Relaxed structures: amorphous SiO2/HfO2 with an oxide layer of 75% Nd and 25% Ti

Each slab has the added oxide between SiO2 below and HfO2 above. Learned potentials melted, quenched and relaxed it. DFT then relaxed only its middle, for up to 12 steps.

A slab (Hf24Nd6O109Si24Ti2), relaxed in r2SCAN:
165
Lattice="10.5 0 0 0 10.5 0 0 0 29" pbc="T T F"
O 8.519 3.264 5.224
O 7.074 5.351 5.153
O 4.987 6.878 5.313
O 9.658 9.838 5.344
O 0.181 1.954 5.492
O 0.359 4.674 5.505
O 10.15 7.222 5.516
O 5.812 2.971 5.591
O 3.707 4.437 5.628
O 2.232 6.563 5.583
O 7.643 7.976 5.593
Si 7.146 3.866 5.821
Si 6.57 6.749 5.803
Si 9.993 3.36 5.915
Si 3.713 6.039 5.976
Si 9.18 8.419 6.02
Si 0.029 0.477 6.144
Si 0.732 6.16 6.084
O 3.584 1.677 6.236
Si 4.358 3.107 6.325
O 1.559 10.446 6.352
Si 2.772 0.63 7.194
O 7.267 3.893 7.446
O 6.54 6.491 7.392
O 9.819 3.483 7.527
O 9.779 0.637 7.588
O 3.912 6.239 7.58
O 9.44 8.628 7.639
O 0.684 6.24 7.714
O 3.672 9.899 7.796
O 4.418 3.445 7.895
O 2.139 1.494 8.423
Si 8.556 4.02 8.401
Si 5.299 6.483 8.403
O 8.817 5.601 8.724
Si 9.726 9.904 8.665
O 6.259 9.621 8.833
Si 4.785 10.283 8.963
Si 10.369 6.01 9.095
O 0.797 9.887 9.229
Si 4.567 3.928 9.345
O 4.804 1.378 9.351
O 5.505 5.164 9.45
O 5.032 7.548 9.498
Si 1.391 0.808 9.75
O 8.415 3.331 9.856
O 0.564 4.76 9.877
O 0.227 1.852 10
O 8.864 10.055 10.025
O 10.368 7.225 10.158
Si 5.87 8.722 10.252
O 3.753 3.316 10.527
O 4.538 9.707 10.497
Ti 10.13 3.377 10.624
Si 3.994 1.645 10.765
O 2.566 0.944 10.877
O 6.856 8.25 11.322
Si 9.291 10.063 11.644
Si 10.061 7.074 11.769
O 0.261 0.051 11.977
O 4.901 1.658 12.054
O 8.988 5.947 12.149
O 9.346 8.496 12.219
O 10.213 3.323 12.357
O 8.151 0.359 12.528
O 0.985 7.063 12.583
O 5.349 4.074 13.204
Nd 8.074 3.916 13.274
O 2.99 5.348 13.418
Si 5.057 2.464 13.468
Nd 7.395 7.438 13.469
Si 1.746 6.39 13.926
O 5.161 6.758 13.873
Si 7.299 0.374 13.962
O 6.503 1.866 13.962
Nd 1.428 3.38 13.963
O 6.306 9.62 13.978
Si 4.535 5.298 14.099
Nd 0.911 9.53 14.084
O 3.708 2.356 14.301
O 0.707 5.407 14.626
O 7.515 5.455 14.636
O 3.038 10.13 14.588
O 0.993 1.258 14.746
O 2.328 7.62 14.75
O 9.055 3.092 15.046
O 8.91 8.135 15.062
O 8.337 0.426 15.225
Nd 4.53 8.643 15.318
O 4.416 4.779 15.595
Hf 3.03 1.157 15.944
Hf 10.013 1.742 16.114
O 1.227 3.127 16.226
O 0.002 9.957 16.211
Ti 8.53 9.207 16.376
O 4.574 0.093 16.648
O 6.733 9.004 16.664
Nd 7.989 4.822 16.764
O 3.546 2.644 17.307
O 10.004 5.908 17.518
O 6.025 5.974 17.487
O 2.056 0.553 17.606
O 9.656 3.322 17.623
O 6.329 3.405 17.606
Hf 4.561 4.43 17.622
Hf 0.946 4.496 17.691
O 2.712 5.569 17.729
O 9.535 0.86 18.002
O 9.298 8.583 18.079
Hf 0.496 9.887 18.196
Hf 5.6 9.879 18.317
O 4.261 8.129 18.483
O 6.911 0.781 18.776
O 1.183 8.197 19.056
Hf 2.912 1.822 19.173
O 1.237 3.12 19.178
Hf 2.798 6.944 19.231
Hf 6.168 6.889 19.245
Hf 9.821 6.963 19.192
O 6.813 8.667 19.299
Hf 9.866 2.258 19.375
Hf 6.36 2.499 19.412
O 4.403 3.205 19.509
O 8.017 6.025 19.618
O 4.32 0.401 19.688
O 0.93 5.728 19.721
O 0.861 0.586 19.828
O 4.456 5.784 19.761
O 8.142 3.118 19.87
O 2.694 1.669 21.4
O 6.199 1.666 21.4
O 9.696 1.669 21.403
O 2.693 6.92 21.402
O 6.198 6.917 21.397
O 9.699 6.917 21.397
O 2.697 4.391 21.596
O 6.197 4.389 21.59
O 9.698 4.389 21.599
O 2.696 9.642 21.599
O 6.198 9.638 21.593
O 9.696 9.64 21.594
Hf 0.945 0.256 21.886
Hf 4.448 0.254 21.882
Hf 7.947 0.256 21.884
Hf 0.947 5.506 21.885
Hf 4.447 5.504 21.881
Hf 7.948 5.504 21.88
Hf 2.697 2.918 22.986
Hf 6.197 2.918 22.983
Hf 9.696 2.918 22.989
Hf 2.696 8.168 22.987
Hf 6.197 8.166 22.983
Hf 9.696 8.167 22.983
O 0.946 1.623 23.36
O 4.446 1.621 23.355
O 7.947 1.623 23.359
O 0.947 4.066 23.413
O 4.448 4.064 23.408
O 7.943 4.066 23.41
O 0.945 6.873 23.36
O 4.449 6.871 23.355
O 7.948 6.872 23.353
O 0.944 9.316 23.411
O 4.448 9.313 23.409
O 7.946 9.315 23.41

A slab (Hf24Nd6O109Si24Ti2), relaxed in r2SCAN:
165
Lattice="10.5 0 0 0 10.5 0 0 0 29" pbc="T T F"
O 1.726 0.815 5.172
O 8.563 4.352 5.225
O 8.873 7.211 5.305
O 9.904 9.843 5.293
O 4.494 1.259 5.371
O 7.326 1.817 5.496
O 9.898 2.016 5.53
O 2.766 3.223 5.553
Si 0.227 0.651 5.834
O 5.592 3.574 5.777
O 6.58 5.995 5.834
Si 2.967 1.622 5.864
Si 8.563 2.838 5.911
Si 8.208 5.837 5.881
Si 5.797 2.002 6.038
O 1.761 5.754 6.058
Si 9.53 8.482 6.12
Si 2.728 4.519 6.507
Si 5.654 4.928 6.642
O 0.451 7.987 6.675
O 4.114 5.325 6.768
Si 1.43 6.865 7.209
O 8.553 8.902 7.334
O 0.432 0.506 7.45
O 2.876 1.287 7.458
O 8.455 3.114 7.525
O 8.64 5.703 7.452
O 5.712 1.647 7.609
O 2.737 7.598 7.839
O 2.188 3.916 7.922
O 6.353 4.644 8.089
Si 7.969 4.474 8.299
Si 1.719 0.686 8.433
O 0.811 6.047 8.461
Si 8.082 9.222 8.831
O 6.681 10.021 8.752
Si 5.927 0.923 8.988
O 1.969 9.742 9.039
Si 1.551 4.75 9.174
Si 2.634 8.331 9.296
O 7.987 7.741 9.466
O 1.605 1.612 9.681
O 4.605 0.487 9.803
O 8.318 4.977 9.789
O 6.586 2.11 9.864
O 8.954 10.18 9.893
O 4.066 8.501 10.018
O 0.619 3.83 10.161
O 2.719 5.311 10.194
Si 7.922 6.456 10.449
O 1.725 7.676 10.505
Si 0.946 2.392 10.884
Si 4.47 9.805 10.912
O 6.491 6.406 11.118
Si 2.262 6.365 11.348
Si 9.002 0.351 11.413
O 10.121 1.625 11.422
Si 6.505 2.187 11.478
O 9.079 6.725 11.585
O 7.584 1.044 11.889
O 6.97 3.682 11.868
O 5.611 9.376 11.919
O 3.218 10.445 11.86
O 4.959 2.004 12.033
O 2.143 2.403 12.036
O 0.993 5.742 12.132
Si 3.464 1.491 12.496
O 3.281 6.919 12.454
O 9.371 9.824 12.579
Si 10.005 6.038 12.692
Nd 5.549 7.306 12.838
O 9.344 4.56 13.058
Si 7.715 4.19 13.204
Nd 1.895 8.82 13.482
O 6.971 5.467 13.839
O 10.193 6.943 14.013
O 3.458 1.35 14.084
O 7.845 2.823 14.065
Nd 8.507 9.467 14.708
O 3.762 9.125 14.823
O 0.453 9.929 14.829
Nd 10.179 2.902 14.947
O 6.848 7.72 14.908
O 6.537 0.62 15.032
O 2.039 7.452 15.271
Hf 4.668 0.353 15.49
O 1.025 4.603 15.554
O 5.741 4.281 15.68
Ti 6.418 6.106 15.695
Hf 6.776 2.605 15.795
Hf 0.513 6.484 15.933
O 4.658 6.529 15.955
O 9.144 0.891 16.149
O 8.519 3.991 16.161
O 1.242 1.731 16.282
O 9.561 7.968 16.389
Ti 0.578 0.139 16.476
O 4.857 2.071 16.538
Nd 3.476 4.239 16.579
Hf 3.512 8.081 16.687
O 4.879 9.601 17.067
O 1.93 9.426 17.359
O 7.205 6.17 17.517
O 2.041 6.391 17.509
O 7.645 9.517 17.748
O 7.222 2.473 17.776
Hf 8.504 4.227 18.12
O 9.877 5.757 18.056
Hf 8.61 7.736 18.12
Hf 8.491 0.874 18.182
O 2.861 2.781 18.208
O 10.328 0.121 18.372
O 4.709 4.735 18.504
O 9.767 2.742 18.567
O 4.766 7.684 18.67
Hf 5.813 9.466 19.044
Nd 5.122 2.419 19.137
Hf 1.223 2.529 19.181
Hf 1.022 6.243 19.249
O 10.231 7.995 19.246
Hf 5.851 6.097 19.268
Hf 1.23 9.477 19.297
O 4.561 0.326 19.398
O 7.289 0.659 19.745
O 7.281 4.508 19.707
O 7.238 7.754 19.731
O 1.923 0.788 19.84
O 1.645 4.404 19.794
O 2.209 7.784 19.813
O 0.774 2.556 21.406
O 6.024 2.556 21.413
O 0.772 6.057 21.408
O 6.021 6.058 21.413
O 0.771 9.555 21.407
O 6.02 9.557 21.413
O 3.303 2.557 21.606
O 8.551 2.557 21.61
O 3.3 6.056 21.607
O 8.549 6.059 21.611
O 3.299 9.557 21.607
O 8.549 9.557 21.61
Hf 2.188 0.807 21.89
Hf 7.438 0.808 21.898
Hf 2.19 4.305 21.891
Hf 7.439 4.307 21.897
Hf 2.187 7.806 21.891
Hf 7.436 7.808 21.9
Hf 4.774 2.555 22.997
Hf 10.027 2.556 22.994
Hf 4.772 6.055 22.997
Hf 10.025 6.057 22.994
Hf 4.771 9.556 22.997
Hf 10.025 9.556 22.994
O 0.82 0.807 23.362
O 3.627 0.807 23.42
O 6.069 0.806 23.37
O 8.88 0.808 23.423
O 0.821 4.304 23.362
O 3.628 4.306 23.421
O 6.069 4.306 23.367
O 8.881 4.309 23.422
O 0.82 7.807 23.365
O 3.627 7.806 23.419
O 6.068 7.806 23.372
O 8.88 7.809 23.423

A slab (Hf24Nd6O109Si24Ti2), relaxed in r2SCAN:
165
Lattice="10.5 0 0 0 10.5 0 0 0 29" pbc="T T F"
O 9.453 1.031 5.115
O 2.692 1.472 5.128
O 0.976 9.902 5.107
O 9.105 8.671 5.314
O 3.424 9.337 5.301
O 3.265 4.152 5.35
O 4.354 6.725 5.373
O 8.498 3.562 5.497
Si 9.963 10.041 5.627
O 0.69 3.065 5.746
Si 2.359 10.477 5.723
O 5.934 4.643 5.785
O 8.193 6.123 5.841
Si 9.647 2.476 5.91
Si 2.338 2.895 5.878
Si 4.397 5.188 5.988
Si 4.208 8.184 6.12
Si 7.524 4.675 6.225
Si 8.807 7.499 6.447
O 5.645 8.907 6.399
O 9.979 10.101 7.249
O 10.143 7.243 7.31
O 2.252 0.192 7.355
O 2.799 2.696 7.434
O 9.347 2.107 7.473
O 3.351 7.867 7.474
O 7.481 0.161 7.601
O 3.961 5.355 7.557
O 7.769 8.031 7.554
Si 6.704 9.219 7.584
O 7.533 4.379 7.812
Si 9.003 0.622 8.03
Si 2.952 1.328 8.299
Si 3.072 6.487 8.309
O 1.5 6.109 8.442
O 4.458 0.77 8.563
Si 10.483 6.548 8.739
O 9.64 5.17 9.048
O 6.024 9.174 9.025
Si 8.139 4.612 9.291
O 2.059 1.394 9.633
O 8.935 0.666 9.661
Si 5.247 10.413 9.717
O 3.632 6.899 9.796
O 10.295 7.572 9.936
O 7.987 3.139 9.978
O 7.36 5.687 10.229
O 6.335 0.963 10.361
Si 7.838 1.616 10.444
O 4.351 9.493 10.711
Si 4.174 7.859 10.996
Si 2.175 1.274 11.242
O 5.554 7.188 11.514
O 3.651 1.701 11.664
Si 6.721 6.04 11.716
Nd 9.483 8.249 11.825
O 1.794 10.271 11.754
O 1.063 2.295 11.88
O 8.185 1.588 12.014
O 3.073 7.922 12.195
O 6.153 4.676 12.349
O 7.865 6.801 12.628
Si 2.112 9.085 12.839
Nd 4.862 2.953 12.966
O 7.918 9.619 13.038
O 0.691 8.434 13.217
Si 7.858 0.69 13.312
Si 1.005 2.808 13.415
O 2.469 3.551 13.73
O 6.347 1.142 13.834
O 10.3 3.735 13.829
O 2.885 9.654 14.184
O 1.044 1.355 14.311
O 8.793 1.261 14.473
O 4.694 4.404 14.832
Nd 7.388 8.103 14.853
O 4.284 1.277 15.138
O 5.169 7.078 15.052
Ti 2.481 0.801 15.324
Nd 8.582 3.593 15.273
O 7.21 5.602 15.434
Si 5.848 0.962 15.457
Ti 2.901 4.241 15.456
Si 5.596 5.586 15.555
O 2.292 5.878 15.677
O 9.014 9.278 15.788
Hf 9.995 0.413 15.943
Nd 3.279 7.937 15.966
O 6.137 9.965 16.01
O 6.54 2.261 16.184
O 2.346 2.617 16.164
O 1.472 10.114 16.305
O 9.811 2.375 16.541
O 5.109 5.348 17.083
O 10.217 0.458 18.038
O 4.997 7.992 17.979
Nd 0.989 2.676 18.125
O 10.148 4.704 18.068
O 2.369 7.867 18.131
O 7.538 7.852 18.15
O 7.637 0.776 18.218
O 5.126 0.852 18.151
O 7.369 4.366 18.222
O 2.371 4.639 18.163
O 10.361 7.86 18.23
Hf 6.468 2.458 18.327
O 2.387 0.703 18.377
Hf 6.267 9.643 18.424
Hf 6.317 6.235 18.473
Hf 0.93 6.158 18.623
Hf 1.069 9.557 18.616
O 4.81 2.947 19.389
Hf 8.96 0.815 19.748
Hf 3.751 0.987 19.704
Hf 8.885 4.381 19.692
Hf 3.717 7.919 19.72
Hf 8.932 7.886 19.741
O 9.932 2.612 19.83
Hf 3.516 4.421 19.777
O 4.808 6.083 19.783
O 4.843 9.633 19.927
O 7.461 2.544 20.149
O 10.057 6.126 20.113
O 7.532 9.572 20.139
O 10.109 9.593 20.097
O 2.404 2.671 20.216
O 7.534 6.137 20.163
O 2.267 6.2 20.218
O 2.313 9.482 20.23
O 3.446 0.87 21.858
O 8.697 0.869 21.86
O 3.446 4.364 21.856
O 8.695 4.366 21.861
O 3.444 7.869 21.854
O 8.693 7.867 21.859
O 6.168 0.865 22.048
O 0.918 0.873 22.054
O 0.916 4.368 22.052
O 6.167 4.362 22.053
O 0.916 7.869 22.054
O 6.166 7.863 22.05
Hf 2.035 2.62 22.342
Hf 7.286 2.614 22.341
Hf 2.03 6.118 22.338
Hf 7.282 6.114 22.341
Hf 2.032 9.62 22.34
Hf 7.283 9.615 22.341
Hf 4.7 0.864 23.442
Hf 9.949 0.869 23.445
Hf 4.697 4.362 23.442
Hf 9.948 4.366 23.445
Hf 4.695 7.863 23.439
Hf 9.945 7.867 23.444
O 3.405 2.618 23.817
O 8.654 2.617 23.818
O 3.401 6.119 23.809
O 8.65 6.12 23.816
O 3.402 9.615 23.813
O 8.652 9.618 23.816
O 0.597 2.62 23.871
O 5.847 2.61 23.867
O 0.593 6.116 23.867
O 5.842 6.112 23.865
O 0.593 9.619 23.866
O 5.844 9.614 23.863

A slab (Hf24Nd6O109Si24Ti2), relaxed in r2SCAN:
165
Lattice="10.5 0 0 0 10.5 0 0 0 29" pbc="T T F"
O 9.097 1.572 5.049
O 8.231 4.339 5.137
O 7.171 6.848 5.139
O 8.261 9.441 5.194
O 0.413 10.182 5.438
Si 9.341 0.075 5.7
Si 8.939 3.014 5.841
O 5.529 4.785 5.809
Si 7.1 5.345 5.819
Si 7.196 8.347 5.827
O 5.653 8.899 5.845
O 3.192 10.084 5.79
O 5.599 0.946 6.023
O 2.897 3.779 6.262
O 10.487 3.394 6.352
Si 4.717 10.113 6.41
Si 1.708 10.411 6.422
O 1.726 1.472 6.86
O 7.702 2.66 6.864
Si 1.526 3.075 6.926
Si 4.393 4.19 6.868
Si 6.295 1.896 7.161
O 9.164 0.213 7.318
O 7.541 5.536 7.379
O 7.702 8.119 7.356
O 5.116 2.912 7.564
O 1.435 9.415 7.678
O 4.487 10.1 8.019
O 4.138 5.215 8.101
Si 7.386 6.855 8.323
O 6.744 0.899 8.353
O 1.603 3.578 8.459
O 3.185 7.592 8.499
Si 8.28 0.438 8.638
O 5.848 6.997 8.822
Si 4.3 6.528 9.018
Si 2.107 8.721 8.978
O 8.412 6.631 9.525
O 9.183 1.414 9.619
O 8.024 9.636 9.607
Si 4.417 10.353 9.614
O 4.439 1.435 9.836
O 0.838 8.124 9.782
Si 1.459 3.89 10.003
O 2.943 9.728 9.976
O 1.563 5.462 10.348
O 5.552 9.648 10.525
O 2.747 3.192 10.643
O 0.047 3.431 10.639
O 4.012 6.288 10.604
O 5.452 3.756 10.68
Si 4.236 2.655 10.855
Si 9.37 2.31 10.974
Si 7.126 9.542 10.987
O 7.951 3.094 11.074
Si 8.293 6.774 11.112
Si 0.56 8.064 11.385
Si 2.641 6.021 11.45
O 7.354 7.999 11.568
Si 6.752 3.964 11.656
O 9.809 6.963 11.697
O 7.483 5.493 11.782
O 1.987 7.449 11.989
O 0.325 9.486 12.02
O 7.603 0.006 12.143
O 4.24 2.076 12.342
O 9.833 1.879 12.463
O 2.654 5.02 12.698
O 6.249 3.672 13.151
Nd 0.151 4.194 13.596
Nd 9.352 10.37 13.637
O 4.768 6.569 13.693
Nd 2.455 9.4 13.92
Ti 4.942 2.444 13.968
Nd 6.88 6.207 14.214
O 4.611 0.651 14.439
O 0.428 8.717 14.486
O 8.473 4.257 14.57
Hf 3.229 5.855 14.59
O 1.181 6.057 14.572
O 3.933 3.737 14.831
O 7.753 10.176 15.331
O 6.322 2.214 15.436
O 0.544 3.146 15.425
O 2.041 0.363 15.518
O 8.587 7.288 15.479
O 3.107 7.843 15.455
O 5.905 8.553 15.765
Hf 5.915 0.164 15.896
Hf 0.142 7.293 15.911
Ti 7.553 3.562 15.951
O 6.316 4.87 15.965
O 10.272 5.411 16.631
O 3.929 5.772 16.587
Hf 4.567 3.838 16.839
Si 10.475 3.837 16.77
Hf 7.826 8.599 16.818
O 9.816 9.183 16.826
Si 2.803 0.603 16.887
Hf 4.491 7.722 16.987
O 3.425 2.105 17.102
O 4.141 10.071 17.132
O 8.97 3.194 17.163
O 6.507 7.21 17.83
O 1.007 7.553 17.839
O 6.786 10.299 17.782
O 6.194 3.2 17.891
O 0.822 3.426 18.1
O 1.888 0.118 18.195
Hf 0.104 9.583 18.571
O 3.894 4.265 18.749
O 3.652 7.819 18.863
O 8.62 8.493 19.015
O 9.358 0.557 19.17
O 8.787 5.352 19.401
Hf 1.955 6.976 19.458
Nd 9.353 3.114 19.617
Hf 2.247 3.233 19.563
Hf 7.484 6.72 19.586
Hf 7.543 10.309 19.623
Hf 5.455 3.319 19.695
Nd 3.801 10.147 19.791
O 3.881 1.949 19.931
O 1.446 5.11 20.13
O 6.623 1.631 20.159
O 6.188 5.167 20.213
O 1.169 8.677 20.166
O 6.233 8.831 20.225
O 0.917 1.954 20.26
O 2.48 3.435 21.809
O 7.73 3.429 21.814
O 2.479 6.933 21.813
O 7.729 6.933 21.814
O 2.478 10.431 21.808
O 7.73 10.438 21.815
O 5.202 3.432 22.007
O 10.452 3.434 22.006
O 5.203 6.932 22.008
O 10.451 6.933 22.007
O 5.202 10.434 22.004
O 10.451 10.432 22.003
Hf 1.066 1.683 22.29
Hf 6.319 1.683 22.3
Hf 1.067 5.184 22.295
Hf 6.316 5.182 22.297
Hf 1.067 8.683 22.294
Hf 6.317 8.684 22.295
Hf 3.73 3.431 23.396
Hf 8.982 3.432 23.399
Hf 3.731 6.931 23.397
Hf 8.981 6.932 23.398
Hf 3.73 10.431 23.393
Hf 8.982 10.432 23.398
O 2.436 1.684 23.763
O 4.877 1.68 23.822
O 7.687 1.686 23.777
O 10.13 1.682 23.819
O 2.436 5.183 23.77
O 4.878 5.181 23.822
O 7.687 5.184 23.77
O 10.128 5.183 23.821
O 2.436 8.687 23.768
O 4.877 8.682 23.819
O 7.687 8.686 23.768
O 10.128 8.683 23.821

A slab (Hf24Nd6O109Si24Ti2), relaxed in r2SCAN:
165
Lattice="10.5 0 0 0 10.5 0 0 0 30" pbc="T T F"
O 8.393 4.509 5.448
O 8.244 7.063 5.438
O 7.973 9.884 5.522
O 0.347 5.81 5.659
O 7.394 2.097 5.79
O 5.726 4.216 5.923
O 3.001 4.612 5.952
Si 9.213 5.822 5.974
O 9.852 1.128 6.126
Si 7.237 3.66 6.226
Si 8.248 0.815 6.298
Si 8.273 8.459 6.279
O 0.649 3.451 6.37
Si 1.443 4.853 6.462
O 4.195 2.248 6.559
Si 4.308 3.884 6.646
O 9.821 8.393 6.716
Si 0.405 1.994 7.006
O 1.873 1.411 7.257
O 1.326 9.439 7.526
Si 3.43 1.327 7.647
O 9.158 5.789 7.601
O 7.431 8.527 7.695
O 7.485 3.846 7.839
O 3.8 10.243 7.751
O 7.784 0.582 7.852
O 1.698 5.361 7.993
Si 0.031 8.687 8.119
O 4.382 4.26 8.25
O 3.086 7.684 8.313
O 10.147 2.132 8.402
Si 2.68 9.255 8.374
Si 8.338 4.94 8.697
Si 7.905 9.722 8.733
Si 1.965 6.646 8.932
O 0.535 7.417 8.989
O 3.798 1.893 9.119
O 9.495 9.501 9.063
Si 4.518 3.242 9.491
O 9.709 4.396 9.453
O 6.034 2.882 9.842
Si 9.788 2.843 9.856
O 7.344 5.224 9.939
O 2.349 9.638 9.918
O 7.048 10.065 10.032
O 2.552 6.045 10.311
O 8.344 2.782 10.726
Si 7.053 3.781 10.682
O 3.905 3.727 10.884
O 0.308 2.338 11.007
O 5.397 8.869 11.521
Si 6.656 9.875 11.587
Si 2.678 6.166 11.913
Nd 1.845 9.705 12.039
O 6.289 4.228 12.081
O 3.291 7.632 12.206
O 7.949 9.136 12.232
Si 4.641 3.969 12.298
O 10.074 0.229 12.403
O 1.159 6.165 12.399
O 6.218 0.68 12.457
Si 0.208 1.791 12.562
O 8.918 5.995 12.57
O 3.714 5.217 12.762
Si 4.584 8.434 12.847
O 1.713 1.406 13.013
Si 10.285 6.595 13.149
O 10.315 8.29 13.065
Si 9.202 9.542 13.154
O 4.627 2.699 13.279
O 3.676 9.66 13.454
O 9.882 2.654 13.61
Si 5.814 1.594 13.796
O 5.552 7.959 14.001
Nd 8.426 4.341 14.058
O 7.141 2.348 14.284
O 10.392 5.914 14.605
O 8.682 9.929 14.602
O 4.966 0.881 14.963
Nd 2.7 2.053 15.143
Hf 4.159 9.363 15.531
O 3.323 7.569 15.589
Nd 7.339 7.729 15.618
O 3.296 4.126 15.782
Nd 8.871 1.3 15.998
O 8.383 5.478 16.159
O 9.878 8.095 16.153
O 2.597 10.319 16.214
O 0.666 2.143 16.264
O 5.766 5.77 16.266
O 5.959 9.22 16.419
Hf 3.662 5.874 16.549
Ti 10.16 6.424 16.477
O 1.414 6.033 16.935
O 7.434 2.985 17.005
Ti 6.903 4.767 17.325
O 7.478 0.341 17.923
O 10.01 0.548 17.892
O 7.466 7.537 17.939
Nd 1.084 9.285 17.867
O 5.347 3.804 18.188
O 10.217 3.968 18.231
O 4.666 7.758 18.181
O 4.918 0.294 18.318
Hf 0.859 2.203 18.29
Hf 6.172 1.918 18.415
O 10.192 6.958 18.47
Hf 6.184 9.035 18.49
O 3.242 5.679 18.551
O 2.203 0.851 18.791
Hf 1.118 5.421 18.924
O 7.719 5.13 18.953
O 2.127 3.558 19.215
Hf 8.822 0.355 19.569
O 2.574 8.946 19.593
Hf 8.494 7.031 19.699
O 7.601 2.115 19.772
Hf 8.949 3.71 19.825
Hf 4.029 4.053 19.77
Hf 3.697 0.143 19.889
Hf 3.731 7.301 19.912
O 7.838 9.079 19.909
O 10.419 9.641 20.006
O 10.255 2.024 20.06
O 4.826 2.106 20.128
O 9.994 5.339 20.409
O 4.993 5.694 20.362
O 5.08 9.105 20.42
O 1.923 6.267 20.589
O 7.319 6.493 21.324
O 9.565 7.522 21.527
O 9.037 3.388 21.801
O 3.892 3.865 21.864
Hf 10.317 9.395 21.938
O 3.909 0.485 22.024
O 6.523 0.483 21.973
O 9.23 0.588 22.001
O 6.42 3.93 21.982
O 3.959 7.335 21.988
O 1.138 3.958 22.207
Hf 0.468 5.954 22.189
Hf 5.399 2.212 22.359
Hf 5.505 5.745 22.389
O 1.21 0.299 22.531
Hf 0.067 2.156 22.466
O 1.231 7.902 22.737
Hf 5.306 9.424 22.702
Hf 8.081 7.166 23.061
O 6.105 7.693 23.191
Hf 7.992 3.858 23.385
O 9.384 5.591 23.397
Hf 7.86 0.545 23.538
Hf 2.686 3.961 23.509
O 8.82 9.066 23.5
Hf 2.926 7.307 23.646
Hf 2.785 0.681 23.67
O 4.032 2.282 23.9
O 6.753 2.297 23.868
O 6.954 5.532 23.887
O 4.111 5.573 23.908
O 9.228 2.215 24.019
O 1.656 5.716 23.95
O 1.555 2.291 24.072
O 3.487 9.262 24.095
O 6.243 10.102 24.277
